Relaxed surfaces of NiAsO3 (P-31m)

Miller indices refer to the conventional cell with roughly a = 5.0 Å, c = 5.7 Å. A slab's termination, or an adsorbate's site, needn't be the most stable one. Unless it was free, the lattice is the bulk crystal's, which may come from another functional.

A (2-1-11) slab (12 As, 12 Ni and 36 O atoms), relaxed in r2SCAN+U:
60
Lattice="7.6696 0 0 -2.7972 7.1413 0 0 0 27.7432" pbc="T T F"
As 1.255 4.511 6.861
O 2.898 5.053 7.342
O -1.953 6.474 7.256
O 1.435 2.933 7.387
Ni 3.863 6.692 7.391
O 0.252 5.189 8.462
As -1.194 6.058 8.71
O -0.411 1.915 9.012
O 2.969 6.844 9.099
Ni 1.535 2.266 9.192
Ni 3.312 4.814 9.301
O 1.986 0.335 9.579
O 3.564 2.795 9.582
O 5.315 5.154 9.594
As 6.424 0.949 10.073
As 4.478 2.182 10.892
O 1.283 2.659 11.247
O 7.308 0.267 11.346
O 2.853 4.968 11.272
Ni 1.634 0.638 11.574
Ni 4.879 5.405 11.583
O 3.597 1.092 11.852
O 5.151 3.407 11.859
O -0.802 5.784 11.922
As 1.951 3.879 12.222
As 0.101 5.158 13.214
O 2.856 3.271 13.523
O 1.257 0.854 13.598
O 4.526 5.671 13.597
Ni 3.253 1.277 13.869
Ni 4.853 3.656 13.872
O -0.821 4.079 14.143
O 0.783 6.404 14.144
O 5.25 1.662 14.217
As -2.462 6.916 14.527
As 6.154 1.054 15.519
O -1.559 6.291 15.819
O 2.955 1.527 15.883
O 4.51 3.841 15.889
Ni -1.197 4.295 16.167
Ni 0.431 6.67 16.158
O 0.798 4.667 16.396
O -0.847 2.274 16.493
O 2.456 7.106 16.469
As 3.628 2.753 16.849
As 1.682 3.984 17.669
O -0.007 6.922 18.147
O 4.543 2.138 18.159
O -1.548 4.598 18.163
Ni 4.794 0.12 18.439
Ni 6.572 2.666 18.547
O 2.335 5.23 18.646
O 0.848 3.011 18.724
As -1.168 6.017 19.03
O -2.614 6.887 19.278
O 6.673 2.004 20.356
Ni 1.444 5.389 20.354
O 2.411 7.026 20.399
O -0.409 5.603 20.486
As 6.851 0.426 20.881

A (10-13) slab (12 As, 12 Ni and 36 O atoms, net moment 1.9 μB), relaxed in r2SCAN+U:
60
Lattice="4.9913 0 0 2.4957 14.2153 0 0 0 24.3728" pbc="T T F"
As 2.518 5.797 7.055
O 1.726 7.37 7.183
O 5.963 12.103 7.426
O 4.14 6.07 7.639
O 3.579 10.607 7.606
Ni 2.557 9.076 7.828
O 1.752 4.761 8.195
Ni 5.062 7.697 8.321
As 5.071 11.042 8.254
O 5.827 9.488 8.55
O 4.207 3.217 8.719
As 4.997 1.66 8.759
Ni 5.008 5.028 9.206
O 1.621 1.945 9.31
O 3.384 8.129 9.358
Ni 2.529 3.689 9.761
O 5.915 6.817 9.873
O 4.223 0.708 9.955
O 3.362 5.505 10.345
As 2.551 6.987 10.335
O 4.172 13.431 10.525
As 4.971 11.919 10.613
Ni 2.485 1.032 10.946
O 0.836 4.139 10.85
O 6.593 12.146 11.103
O 3.358 2.87 11.429
Ni 2.505 13.935 11.58
O 4.169 10.881 11.714
As 4.989 3.048 11.844
O 0.823 1.595 12.059
O 1.673 9.505 12.328
As 2.495 8.045 12.539
O 3.313 0.204 12.643
Ni 2.495 11.362 12.788
O 4.125 8.243 12.947
O 3.389 13.153 13.26
Ni 4.984 10.059 13.402
O 1.653 6.95 13.518
As 5.014 13.383 13.747
O 5.809 11.87 13.828
As 4.935 4.119 14.04
O 4.127 5.602 14.045
O 1.571 4.281 14.506
O 3.292 10.452 14.451
Ni 4.968 7.428 14.642
O 4.103 2.971 15.014
O 5.87 9.206 15.032
Ni 2.466 6.066 15.181
O 3.256 7.895 15.61
As 2.491 9.457 15.614
O 1.664 1.603 15.816
As 2.418 0.046 16.108
Ni 2.426 3.394 16.051
O 5.732 6.337 16.205
Ni 4.933 2.011 16.535
O 3.915 0.477 16.746
O 3.343 5.018 16.749
O 4.024 13.205 16.944
O 0.77 3.717 17.192
As 4.965 5.285 17.327
